Relaxed structures from a DFT study of interstitial H in amorphous Ga-Zn oxide (Ga:Zn = 2:1)

They can include metastable forms and reference structures, such as a clean host or a free molecule. Learned potentials proposed many of the starting structures, and made any amorphous part.

A periodic cell (Ga48HO96Zn24, charge +1), relaxed in r2SCAN:
169
Lattice="12.9038 0 0 0 12.9038 0 0 0 12.9038" pbc="T T T"
Ga 5.619 2.693 0.118
O 9.555 5.024 0.083
O 6.669 6.197 0.099
O 9.017 0.129 0.213
Zn 2.487 4.601 0.201
O 10.953 2.643 0.266
Ga 9.127 3.294 0.274
O 5.796 0.698 0.357
Ga 12.24 10.982 0.355
Ga 4.851 9.292 0.452
O 4.353 11.03 0.552
O 3.792 3.037 0.746
O 0.777 3.743 0.682
O 1.761 0.769 1.052
H 12.595 8.85 1.062
O 11.536 12.513 1.19
O 6.456 8.909 1.321
O 9.232 10.274 1.298
O 11.993 6.289 1.409
O 8.801 7.177 1.486
Ga 1.98 7.731 1.542
O 11.902 9.403 1.457
O 3.779 8.259 1.576
Ga 9.732 12.012 1.571
Ga 5.26 12.25 1.564
Ga 6.983 7.103 1.698
O 2.057 5.914 1.832
O 8.978 2.638 2.027
O 6.018 3.119 1.953
Zn 12.873 0.813 2.06
Ga 7.676 9.989 2.135
Zn 0.316 4.91 2.16
Ga 10.323 6.474 2.22
O 6.856 11.685 2.35
Ga 4.242 3.258 2.524
Zn 10.705 3.157 2.584
Ga 2.543 0.536 2.705
O 1.216 8.823 2.799
Ga 7.512 2.981 3.038
O 4.086 12.474 2.976
O 12.299 2.366 3.096
O 5.974 6.91 3.197
O 10.351 4.961 3.273
Ga 4.563 8.078 3.279
O 9.407 12.273 3.346
Ga 12.287 8.929 3.4
O 0.999 12.773 3.443
O 3.107 2.153 3.482
O 10.681 7.907 3.465
O 4.228 4.648 3.647
Zn 2.574 5.544 3.773
O 7.956 9.326 3.846
Ga 7.667 12.609 3.812
O 7.148 1.428 4.007
O 7.653 4.503 4.022
O 4.995 9.723 3.997
O 0.754 4.701 4.091
O 12 10.62 4.161
O 3.126 7.438 4.284
Zn 5.888 5.253 4.408
Zn 3.822 11.277 4.545
Ga 0.2 2.966 4.63
Ga 9.344 8.318 4.673
Ga 1.812 8.79 4.759
Zn 10.302 11.221 4.804
Ga 0.448 11.729 4.845
Ga 9.362 5.128 4.865
O 0.172 7.943 4.917
Ga 6.55 9.906 4.968
O 1.983 10.649 4.964
Zn 12.764 6.098 5.236
O 8.554 6.775 5.187
O 7.107 11.631 5.285
Ga 3.068 2.205 5.387
O 1.314 1.736 5.48
Zn 6.175 1.765 5.621
O 4.346 1.009 5.815
O 11.091 5.568 5.909
O 9.825 9.525 5.978
O 5.155 6.128 6.123
O 9.581 12.378 6.14
O 12.176 2.919 6.227
O 3.106 3.803 6.242
O 9.263 3.77 6.228
O 6.211 3.547 6.259
Zn 6.974 6.877 6.312
Zn 3.508 7.016 6.274
O 12.523 12.578 6.311
O 6.552 8.766 6.384
O 4.428 11.192 6.473
O 1.705 6.121 6.715
O 2.534 8.646 6.662
Ga 0.226 1.354 7.039
Ga 10.974 4.081 6.988
Ga 7.94 12.258 7.024
O 6.662 0.665 7.17
Ga 7.717 3.882 7.216
Zn 4.805 4.44 7.163
Ga 4.939 12.831 7.225
O 12.537 9.086 7.426
Zn 0.717 7.572 7.497
Ga 10.771 9.437 7.534
Ga 3.236 10.151 7.459
Ga 10.773 12.66 7.499
Ga 2.151 4.577 7.629
O 7.484 5.656 7.727
Ga 6.282 9.351 8.07
O 11.51 1.305 8.151
O 7.04 11.023 8.185
O 1.455 1.261 8.417
O 2.041 11.143 8.393
O 11.175 11.099 8.446
Zn 0.279 10.538 8.546
O 9.014 0.032 8.552
O 0.746 4.08 8.624
O 3.672 4.466 8.749
O 4.525 9.311 8.655
O 7.843 3.092 8.839
O 10.878 4.337 8.815
O 4.402 0.134 8.916
O 12.699 6.801 9.136
O 10.198 8.528 9.096
O 7.204 8.159 9.189
Zn 2.502 12.785 9.303
Ga 8.311 1.45 9.446
Ga 7.114 6.242 9.396
Ga 12.425 5.051 9.575
Zn 1.416 2.586 9.77
Ga 11.325 1.62 9.932
Zn 9.254 4.097 9.918
Ga 11.773 8.109 10.033
Ga 7.181 11.525 10.005
O 5.58 5.772 10.21
Ga 8.664 8.809 10.156
O 0.162 9.41 10.207
O 8.71 10.623 10.415
Zn 10.524 11.367 10.374
Zn 4.801 1.019 10.534
O 9.653 2.233 10.537
O 8.491 5.737 10.498
Ga 4.52 9.662 10.48
O 7.159 0.434 10.599
Ga 4.031 4.217 10.572
O 12.591 2.634 10.751
O 11.426 0.074 10.886
O 5.77 10.878 10.887
O 5.168 2.802 11.191
O 2.445 3.3 11.184
O 2.902 10.052 11.172
O 3.014 0.36 11.254
O 12.455 5.188 11.469
Ga 1.274 9.396 11.632
O 11.211 7.709 11.742
Ga 5.238 6.517 11.841
O 8.555 8.142 11.842
O 4.933 8.335 11.782
O 3.757 5.474 11.987
O 11.017 10.52 12.032
Ga 12.391 3.52 12.333
Ga 8.504 6.338 12.289
Ga 7.48 0.759 12.433
Zn 2.788 11.728 12.378
Zn 10.789 0.797 12.501
Zn 2.497 1.841 12.514
O 7.544 2.618 12.506
Ga 12.427 6.681 12.569
O 1.058 7.859 12.77
Zn 9.976 9.096 12.79
O 1.066 10.822 12.82

A periodic cell (Ga48HO96Zn24, charge +1), relaxed in HSE06:
169
Lattice="12.9038 0 0 0 12.9038 0 0 0 12.9038" pbc="T T T"
Ga 5.618 2.68 0.127
O 9.525 5.033 0.114
O 6.668 6.212 0.091
O 9.011 0.136 0.227
Zn 2.491 4.59 0.187
O 10.935 2.653 0.252
Ga 9.119 3.3 0.295
O 5.804 0.693 0.362
Ga 12.242 10.989 0.354
Ga 4.854 9.293 0.45
O 4.369 11.03 0.539
O 0.765 3.754 0.664
O 3.795 3.034 0.751
O 1.747 0.786 1.075
H 12.602 8.873 1.076
O 11.535 12.514 1.189
O 6.457 8.919 1.32
O 9.222 10.287 1.29
O 11.978 6.281 1.399
O 8.796 7.194 1.501
Ga 1.978 7.734 1.535
O 11.915 9.427 1.469
O 3.768 8.282 1.578
Ga 9.735 12.014 1.57
Ga 5.26 12.246 1.565
Ga 6.983 7.116 1.685
O 2.06 5.92 1.821
O 8.969 2.646 2.041
O 6.011 3.103 1.961
Zn 12.867 0.819 2.08
Zn 0.326 4.919 2.143
Ga 7.677 9.994 2.137
Ga 10.313 6.472 2.214
O 6.851 11.683 2.358
Ga 4.238 3.248 2.526
Zn 10.682 3.159 2.625
Ga 2.54 0.536 2.712
O 1.207 8.802 2.799
Ga 7.5 2.973 3.049
O 4.075 12.462 2.962
O 12.285 2.378 3.111
O 5.958 6.915 3.167
O 10.33 4.972 3.279
Ga 4.558 8.087 3.272
O 9.4 12.266 3.341
Ga 12.289 8.94 3.403
O 3.122 2.141 3.492
O 10.692 7.902 3.463
O 0.999 12.788 3.461
O 4.214 4.64 3.639
Zn 2.571 5.557 3.757
O 7.964 9.325 3.842
Ga 7.667 12.604 3.814
O 7.152 1.42 4.013
O 7.634 4.493 4.032
O 5.008 9.716 4.007
O 0.74 4.713 4.085
O 12.003 10.624 4.166
O 3.128 7.445 4.281
Zn 5.872 5.273 4.381
Zn 3.823 11.263 4.542
Ga 0.192 2.981 4.636
Ga 9.351 8.312 4.666
Ga 1.812 8.787 4.763
Zn 10.299 11.22 4.801
Ga 0.45 11.729 4.846
Ga 9.339 5.131 4.865
O 0.173 7.951 4.921
O 1.979 10.644 4.941
Ga 6.564 9.898 4.969
Zn 12.71 6.116 5.18
O 8.546 6.78 5.178
O 7.121 11.618 5.283
Ga 3.065 2.211 5.394
O 1.309 1.764 5.486
Zn 6.175 1.753 5.628
O 4.34 1.018 5.823
O 11.071 5.571 5.901
O 9.843 9.51 5.971
O 5.169 6.129 6.111
O 9.583 12.369 6.145
O 12.169 2.927 6.231
O 9.258 3.777 6.226
O 6.217 3.523 6.282
O 3.108 3.797 6.261
Zn 6.983 6.88 6.33
Zn 3.518 7.02 6.272
O 12.532 12.582 6.308
O 6.558 8.771 6.391
O 4.419 11.202 6.478
O 2.55 8.662 6.651
O 1.752 6.135 6.752
Ga 0.221 1.357 7.035
Ga 10.966 4.089 6.978
Ga 7.944 12.25 7.027
Zn 4.81 4.44 7.15
O 6.658 0.64 7.163
Ga 7.718 3.875 7.219
Ga 4.931 12.838 7.224
O 12.541 9.071 7.435
Zn 0.737 7.566 7.513
Ga 10.782 9.432 7.527
Ga 3.247 10.152 7.463
Ga 10.774 12.655 7.498
Ga 2.173 4.587 7.65
O 7.485 5.646 7.733
O 11.511 1.295 8.149
Ga 6.291 9.353 8.075
O 7.06 11.013 8.193
O 1.435 1.269 8.422
O 2.049 11.133 8.398
O 11.179 11.094 8.435
O 9.017 0.029 8.545
Zn 0.287 10.524 8.545
O 0.763 4.104 8.641
O 4.535 9.307 8.655
O 7.862 3.075 8.831
O 10.888 4.355 8.801
O 3.692 4.461 8.759
O 4.388 0.165 8.906
O 12.706 6.807 9.148
O 10.205 8.531 9.091
O 7.219 8.154 9.181
Zn 2.494 12.793 9.282
Ga 7.125 6.239 9.398
Ga 8.325 1.44 9.45
Ga 12.426 5.062 9.573
Zn 1.402 2.601 9.775
Ga 11.332 1.609 9.929
Zn 9.265 4.088 9.896
Ga 11.777 8.115 10.03
Ga 7.194 11.517 10.01
Ga 8.672 8.803 10.146
O 5.591 5.785 10.207
O 0.163 9.409 10.21
O 8.717 10.611 10.419
Zn 10.535 11.359 10.37
Zn 4.771 1.028 10.535
O 9.665 2.227 10.523
O 8.492 5.721 10.498
Ga 4.521 9.648 10.479
O 7.188 0.42 10.606
Ga 4.035 4.208 10.577
O 12.584 2.627 10.758
O 11.419 0.073 10.89
O 5.773 10.863 10.863
O 5.172 2.798 11.202
O 2.458 3.286 11.187
O 2.905 10.021 11.176
O 3.003 0.351 11.257
O 12.432 5.19 11.465
Ga 1.27 9.387 11.632
O 11.22 7.719 11.736
Ga 5.237 6.518 11.832
O 8.569 8.127 11.827
O 4.934 8.333 11.787
O 3.764 5.471 11.976
O 11.024 10.521 12.035
Ga 12.373 3.526 12.328
Ga 8.494 6.331 12.278
Ga 7.483 0.762 12.434
Zn 2.794 11.702 12.359
Zn 10.774 0.801 12.499
Zn 2.491 1.827 12.522
O 7.545 2.615 12.522
Ga 12.418 6.683 12.567
O 1.052 7.854 12.769
Zn 9.964 9.109 12.78
O 1.063 10.816 12.809

A periodic cell (Ga48HO96Zn24, charge +1), relaxed in r2SCAN:
169
Lattice="12.9038 0 0 0 12.9038 0 0 0 12.9038" pbc="T T T"
Ga 5.587 2.687 0.145
Zn 2.503 4.642 0.147
O 6.697 6.247 0.054
O 9.034 0.224 0.203
O 10.932 2.706 0.18
Ga 9.125 3.274 0.273
O 9.419 5.102 0.27
Ga 12.212 10.879 0.292
O 5.811 0.707 0.369
Ga 4.785 9.28 0.502
O 0.828 3.588 0.615
O 4.322 11.036 0.57
O 3.761 3.051 0.744
O 1.825 0.707 1.071
O 9.103 10.368 1.099
O 11.543 12.492 1.102
O 11.967 6.107 1.327
O 6.413 8.891 1.334
O 11.684 9.427 1.321
Ga 9.735 12.021 1.513
Ga 1.925 7.641 1.571
Ga 5.25 12.254 1.56
O 2.074 5.838 1.714
Ga 7.018 7.107 1.693
O 8.843 7.279 1.698
O 3.665 8.351 1.675
Ga 10.177 6.037 1.836
O 5.966 3.167 1.947
Zn 0.007 0.739 1.975
O 8.959 2.604 2.009
Zn 0.427 4.816 2.092
Ga 7.668 9.988 2.074
O 6.824 11.669 2.357
Ga 4.174 3.372 2.512
Zn 10.687 2.999 2.633
Ga 2.573 0.593 2.757
Ga 7.47 2.959 2.99
O 1.019 8.522 2.972
Ga 12.128 9.07 3.018
O 4.098 12.486 3.01
O 12.283 2.222 3.084
O 5.965 6.864 3.15
O 10.35 4.85 3.229
Ga 4.556 8.013 3.313
O 9.406 12.255 3.3
O 1.024 12.732 3.421
O 3.083 2.221 3.495
H 1.787 10.576 3.529
O 4.164 4.666 3.729
O 11.013 7.75 3.716
O 8.108 9.363 3.787
Ga 7.667 12.601 3.781
O 7.617 4.495 3.936
O 7.119 1.416 3.968
O 0.625 4.681 4.029
O 5.091 9.664 4.008
O 11.962 10.598 4.124
O 3.197 7.328 4.339
Zn 5.864 5.27 4.414
Zn 2.481 5.436 4.364
O 1.929 10.53 4.491
Zn 3.994 11.226 4.533
Ga 0.128 2.972 4.592
Ga 9.461 8.239 4.606
Zn 12.181 6.272 4.688
Ga 9.264 5.072 4.791
Ga 1.791 8.517 4.818
Zn 10.2 11.135 4.776
Ga 0.305 11.796 4.797
Ga 6.688 9.854 4.922
O 8.508 6.77 5.035
O 7.106 11.62 5.256
Ga 3.008 2.474 5.398
O 1.312 1.824 5.479
O 0.724 7.189 5.467
Zn 6.183 1.861 5.572
O 10.877 5.539 5.827
O 4.311 1.382 5.966
O 9.817 9.469 5.961
O 2.901 4.194 6.128
O 9.563 12.346 6.112
O 12.074 2.876 6.158
O 6.199 3.659 6.187
O 9.18 3.665 6.158
O 5.241 6.211 6.165
Zn 7.067 6.905 6.298
O 12.525 12.603 6.277
O 6.614 8.793 6.393
O 2.77 8.96 6.41
O 4.304 11.449 6.431
Zn 3.723 7.286 6.529
Ga 10.889 4.053 6.901
Ga 0.211 1.398 7.017
Ga 7.903 12.29 6.989
O 6.644 0.724 7.105
Zn 4.807 4.54 7.13
Ga 4.868 0.139 7.231
Ga 7.693 3.902 7.195
O 12.57 9.072 7.316
Zn 0.646 7.403 7.449
Ga 10.804 9.426 7.505
Ga 3.304 10.298 7.505
Ga 10.743 12.653 7.476
O 7.642 5.696 7.706
O 2.397 6.584 7.749
Ga 2.288 4.799 7.842
O 11.5 1.289 8.108
Ga 6.341 9.381 8.078
O 7.016 11.08 8.173
O 1.437 1.268 8.39
O 11.194 11.099 8.403
O 2.015 11.18 8.406
O 8.989 0.072 8.498
O 0.78 4.129 8.543
Zn 0.315 10.417 8.546
O 4.569 9.386 8.641
O 3.81 4.122 8.731
O 10.856 4.244 8.737
O 7.762 3.108 8.82
O 4.379 0.112 8.945
O 12.478 6.712 9.001
O 10.21 8.577 9.099
O 7.269 8.215 9.207
Ga 7.191 6.302 9.347
Zn 2.454 12.811 9.341
Ga 8.266 1.466 9.409
Ga 12.392 4.973 9.545
Zn 1.421 2.619 9.704
Zn 9.235 4.076 9.821
Ga 11.293 1.661 9.873
Ga 11.756 8.043 10.024
Ga 7.159 11.554 9.998
O 5.631 5.869 10.111
Ga 8.717 8.894 10.196
O 0.232 9.262 10.174
Zn 10.552 11.406 10.315
O 8.712 10.703 10.394
O 9.614 2.238 10.492
O 8.537 5.713 10.48
Ga 4.513 9.691 10.495
O 7.137 0.46 10.586
Zn 4.769 0.966 10.58
O 12.538 2.761 10.621
Ga 4.063 4.108 10.57
O 11.45 0.127 10.84
O 5.775 10.89 10.91
O 2.887 10.103 11.141
O 5.183 2.739 11.221
O 2.429 3.293 11.153
O 2.962 0.377 11.276
O 12.502 5.218 11.443
Ga 1.3 9.357 11.637
O 11.2 7.632 11.726
Ga 5.259 6.54 11.76
O 4.861 8.344 11.812
O 3.854 5.406 11.925
O 8.603 8.173 11.868
O 11.066 10.462 11.876
Ga 8.465 6.375 12.197
Ga 12.42 3.549 12.276
Ga 7.483 0.796 12.409
Zn 2.734 11.749 12.412
Zn 10.812 0.813 12.463
Zn 2.435 1.88 12.541
O 7.535 2.664 12.501
Ga 12.492 6.721 12.576
O 1.142 7.808 12.743
Zn 10.113 9.053 12.864
O 1.073 10.766 12.852

A periodic cell (Ga48HO96Zn24, charge +1), relaxed in HSE06:
169
Lattice="12.9038 0 0 0 12.9038 0 0 0 12.9038" pbc="T T T"
O 6.694 6.256 0.043
Ga 5.587 2.673 0.149
Zn 2.507 4.639 0.146
O 9.028 0.222 0.218
O 10.92 2.708 0.168
Ga 9.119 3.265 0.277
O 9.401 5.092 0.26
Ga 12.218 10.886 0.296
O 5.816 0.698 0.376
Ga 4.791 9.276 0.499
O 0.812 3.609 0.603
O 4.34 11.031 0.558
O 3.766 3.05 0.747
O 1.806 0.733 1.097
O 9.098 10.371 1.106
O 11.542 12.493 1.107
O 11.947 6.101 1.313
O 6.418 8.897 1.332
O 11.685 9.454 1.338
Ga 9.738 12.017 1.515
Ga 1.924 7.652 1.569
Ga 5.251 12.246 1.561
O 2.07 5.853 1.702
Ga 7.016 7.114 1.678
O 8.837 7.262 1.694
O 3.66 8.367 1.675
Ga 10.16 6.014 1.814
Zn 12.902 0.743 2.004
O 8.949 2.609 2.013
O 5.962 3.148 1.951
Zn 0.428 4.833 2.084
Ga 7.668 9.991 2.081
O 6.82 11.665 2.365
Ga 4.175 3.355 2.513
Zn 10.665 2.995 2.663
Ga 2.572 0.589 2.763
Ga 7.463 2.954 2.997
O 1.02 8.528 2.972
Ga 12.132 9.084 3.027
O 4.087 12.469 2.997
O 12.263 2.224 3.11
O 5.952 6.865 3.12
O 10.324 4.85 3.22
Ga 4.552 8.017 3.305
O 9.399 12.248 3.298
O 1.03 12.737 3.44
O 3.103 2.205 3.506
H 1.778 10.571 3.534
O 4.156 4.657 3.715
O 11.022 7.774 3.733
O 8.108 9.356 3.787
Ga 7.667 12.597 3.784
O 7.605 4.484 3.947
O 7.122 1.41 3.971
O 0.626 4.682 4.023
O 5.099 9.655 4.015
O 11.968 10.609 4.133
O 3.197 7.329 4.329
Zn 5.852 5.283 4.39
Zn 2.484 5.433 4.355
O 1.921 10.527 4.491
Zn 3.992 11.213 4.53
Ga 0.122 2.984 4.601
Ga 9.463 8.241 4.612
Zn 12.18 6.298 4.698
Ga 9.256 5.076 4.786
Ga 1.799 8.517 4.818
Zn 10.203 11.143 4.782
Ga 0.309 11.797 4.806
Ga 6.695 9.848 4.924
O 8.51 6.773 5.035
O 7.121 11.608 5.254
Ga 3.007 2.474 5.403
O 1.308 1.846 5.485
O 0.727 7.204 5.471
Zn 6.182 1.853 5.577
O 10.875 5.534 5.809
O 4.306 1.385 5.97
O 9.826 9.466 5.963
O 2.908 4.191 6.136
O 5.251 6.209 6.148
O 9.564 12.348 6.121
O 12.076 2.885 6.169
O 6.204 3.641 6.207
O 9.181 3.679 6.157
Zn 7.074 6.908 6.308
O 12.535 12.607 6.28
O 6.62 8.796 6.398
O 2.791 8.966 6.396
O 4.297 11.455 6.43
Zn 3.73 7.284 6.526
Ga 10.886 4.061 6.894
Ga 0.205 1.397 7.016
Ga 7.904 12.286 6.991
O 6.637 0.703 7.094
Zn 4.811 4.538 7.119
Ga 4.863 0.141 7.226
Ga 7.695 3.9 7.196
O 12.57 9.079 7.322
Zn 0.655 7.412 7.453
Ga 10.81 9.433 7.507
Ga 3.314 10.294 7.501
Ga 10.734 12.658 7.486
O 7.636 5.689 7.71
O 2.406 6.587 7.743
Ga 2.302 4.807 7.85
O 11.497 1.288 8.111
Ga 6.353 9.385 8.082
O 7.033 11.075 8.18
O 1.418 1.276 8.395
O 11.192 11.104 8.4
O 2.028 11.168 8.409
O 8.985 0.077 8.495
Zn 0.321 10.418 8.549
O 0.794 4.156 8.56
O 4.58 9.385 8.636
O 3.817 4.139 8.738
O 10.864 4.269 8.725
O 7.779 3.095 8.811
O 4.368 0.142 8.934
O 12.481 6.727 9.001
O 10.217 8.587 9.098
O 7.286 8.217 9.199
Ga 7.2 6.308 9.347
Zn 2.45 12.818 9.318
Ga 8.275 1.463 9.42
Ga 12.391 4.993 9.538
Zn 1.399 2.634 9.705
Zn 9.244 4.075 9.803
Ga 11.295 1.654 9.876
Ga 11.76 8.054 10.021
Ga 7.168 11.548 10.001
O 5.641 5.893 10.103
Ga 8.725 8.891 10.195
O 0.231 9.269 10.177
Zn 10.556 11.399 10.319
O 8.714 10.695 10.399
O 9.621 2.241 10.485
O 8.534 5.706 10.477
Ga 4.516 9.672 10.49
O 7.159 0.447 10.594
Zn 4.747 0.966 10.583
O 12.53 2.752 10.629
Ga 4.053 4.09 10.575
O 11.438 0.128 10.844
O 5.775 10.875 10.884
O 2.893 10.066 11.144
O 5.181 2.732 11.229
O 2.434 3.273 11.155
O 2.955 0.363 11.278
O 12.488 5.22 11.434
Ga 1.295 9.349 11.637
Ga 5.255 6.536 11.75
O 11.216 7.644 11.721
O 4.868 8.338 11.815
O 3.857 5.399 11.911
O 8.621 8.16 11.859
O 11.073 10.468 11.885
Ga 8.455 6.367 12.187
Ga 12.406 3.555 12.271
Ga 7.484 0.79 12.415
Zn 2.749 11.715 12.385
Zn 10.804 0.809 12.469
Zn 2.432 1.865 12.547
O 7.533 2.652 12.511
Ga 12.487 6.718 12.572
O 1.133 7.808 12.745
O 1.071 10.764 12.837
Zn 10.116 9.064 12.865

A periodic cell (Ga48HO96Zn24, charge -1), relaxed in r2SCAN:
169
Lattice="12.9038 0 0 0 12.9038 0 0 0 12.9038" pbc="T T T"
O 10.895 2.712 0.137
O 6.668 6.244 0.064
O 9.056 0.237 0.181
Ga 5.609 2.691 0.18
Zn 2.491 4.633 0.226
O 9.388 5.152 0.347
Ga 12.256 10.953 0.331
O 5.838 0.711 0.393
Ga 9.133 3.316 0.353
Ga 4.78 9.284 0.495
O 4.387 11.05 0.484
O 0.759 3.703 0.647
O 3.774 3.053 0.783
O 1.831 0.773 1.101
O 9.116 10.373 1.107
O 11.566 12.566 1.114
O 11.892 6.253 1.27
O 6.397 8.91 1.336
O 11.705 9.467 1.293
Ga 9.763 12.033 1.487
Ga 1.874 7.724 1.554
O 3.646 8.364 1.647
Ga 5.269 12.223 1.569
Ga 6.953 7.119 1.702
O 2.039 5.905 1.757
O 8.754 7.348 1.759
Ga 10.151 6.193 1.915
Zn 12.898 0.842 2.05
O 6.002 3.179 1.972
O 8.969 2.631 2.078
Zn 0.267 4.933 2.073
Ga 7.684 9.974 2.079
O 6.846 11.665 2.365
Ga 4.206 3.27 2.568
Ga 2.607 0.493 2.761
Zn 10.646 3.071 2.816
O 1.01 8.589 2.936
Ga 12.134 9.111 3.012
O 4.052 12.271 2.954
Ga 7.474 2.97 3.062
O 5.878 6.868 3.136
O 12.232 2.28 3.157
O 10.28 4.937 3.248
Ga 4.479 8.034 3.316
O 9.42 12.275 3.276
O 1.014 12.781 3.411
O 3.545 1.898 3.584
H 1.761 3.282 3.563
O 10.897 7.803 3.593
O 4.106 4.678 3.653
Zn 2.372 5.512 3.815
O 8.037 9.394 3.814
Ga 7.688 12.59 3.791
O 7.147 1.406 4.016
O 7.588 4.52 3.995
O 0.409 5.076 4
O 5.03 9.647 4.041
O 11.98 10.632 4.096
O 3.07 7.368 4.3
Zn 5.802 5.261 4.378
Ga 0.426 3.086 4.467
Ga 9.408 8.302 4.584
Zn 3.793 11.138 4.566
Zn 12.126 6.448 4.718
Zn 10.28 11.214 4.749
Ga 9.262 5.144 4.833
Ga 1.748 8.726 4.842
O 1.915 10.614 4.847
Ga 0.436 11.743 4.792
O 8.477 6.824 5.045
Ga 6.606 9.892 4.956
O 7.135 11.63 5.284
Ga 3.09 2.258 5.409
O 1.392 1.651 5.487
O 0.359 7.756 5.47
Zn 6.196 1.753 5.643
O 10.846 5.653 5.883
O 9.856 9.516 5.931
O 4.38 1.186 6.068
O 12.328 3.048 6.091
O 9.26 3.671 6.132
O 5.244 6.121 6.126
O 9.589 12.386 6.089
O 6.246 3.563 6.212
O 3.056 3.908 6.211
O 12.509 12.604 6.245
Zn 7.022 6.891 6.294
Zn 3.646 7.104 6.355
O 6.623 8.789 6.408
O 2.791 8.803 6.505
O 4.457 11.276 6.467
Ga 11.008 4.086 6.835
Ga 0.258 1.423 6.958
Ga 7.978 12.252 7.018
Zn 4.816 4.415 7.116
O 6.72 0.673 7.215
Ga 7.752 3.887 7.161
Ga 4.977 12.864 7.294
O 2.254 6.35 7.431
Zn 0.63 7.365 7.368
Ga 10.847 12.684 7.392
Ga 10.74 9.464 7.519
Ga 3.323 10.203 7.485
O 7.633 5.679 7.698
Ga 2.282 4.598 7.77
O 12.448 8.936 7.764
O 11.489 1.393 8.004
Ga 6.342 9.355 8.099
O 7.074 11.037 8.196
O 11.204 11.139 8.376
O 2.059 11.159 8.362
O 9.057 0.033 8.526
O 1.37 1.197 8.452
O 0.8 4.03 8.594
Zn 0.336 10.493 8.578
O 10.884 4.258 8.689
O 4.589 9.357 8.689
O 7.79 3.101 8.793
O 3.821 4.13 8.782
O 4.439 0.018 9
O 12.622 6.657 9.041
O 10.151 8.557 9.067
O 7.26 8.182 9.237
Zn 2.499 12.784 9.309
Ga 8.283 1.446 9.362
Ga 7.185 6.269 9.35
Ga 12.418 4.93 9.559
Ga 11.306 1.703 9.795
Zn 1.408 2.545 9.766
Zn 9.269 4.074 9.785
Ga 11.855 8.122 9.816
Ga 7.21 11.538 10.016
O 5.631 5.848 10.137
Ga 8.725 8.855 10.216
O 0.224 9.412 10.244
Zn 10.568 11.449 10.287
O 9.626 2.234 10.438
O 8.751 10.671 10.418
O 8.526 5.682 10.496
Ga 4.539 9.699 10.515
O 7.162 0.458 10.585
Zn 4.806 0.953 10.593
O 12.508 2.809 10.625
Ga 4.032 4.088 10.607
O 11.497 0.177 10.767
O 5.846 10.847 10.932
O 2.909 10.115 11.149
O 2.409 3.265 11.202
O 2.99 0.379 11.272
O 5.178 2.73 11.258
O 12.41 5.245 11.454
O 11.251 7.787 11.57
Ga 1.313 9.394 11.668
Ga 5.232 6.527 11.77
O 4.849 8.329 11.816
O 8.626 8.156 11.901
O 11.032 10.659 11.949
O 3.824 5.394 11.959
Ga 8.439 6.359 12.211
Ga 12.371 3.586 12.291
Ga 7.505 0.822 12.408
Zn 10.833 0.819 12.408
Zn 2.769 11.757 12.407
O 7.557 2.687 12.535
Ga 12.42 6.805 12.495
Zn 2.48 1.859 12.563
O 1.136 7.817 12.714
Zn 10.161 9.129 12.796
O 1.115 10.802 12.886
